Relaxed point defects in NaSi6Pd2Pt6 (Cmm2)

Each is one defect in a periodic cell, named by the atoms that it adds and removes. Nearby atoms may have rearranged, and its site needn't be the most stable one. Unless it was free, the lattice is the bulk crystal's, which may come from another functional.

One interstitial He atom (HeNaPd2Pt6Si6), relaxed in r2SCAN with the lattice free:
16
Lattice="0 -7.9663 0 3.9735 11.9495 0 0 0 8.0505" pbc="T T T"
Si 2.011 1.978 1.045
Si 2.011 5.962 1.045
Pt 0.025 -5.996 2.382
Pt 0.025 -1.996 2.382
Pd 2.018 -0.013 2.416
Pd 2.005 3.97 2.416
Si 0.025 -3.996 3.883
Si 0.025 -0.013 3.883
Pt 0.025 -5.989 5.367
Pt 0.025 -2.003 5.367
Pt 2.011 -0.013 5.369
Pt 2.012 3.97 5.369
Si 2.011 1.978 6.727
Si 2.011 5.962 6.727
He 0.025 -3.996 7.9
Na 0.025 -0.013 7.912
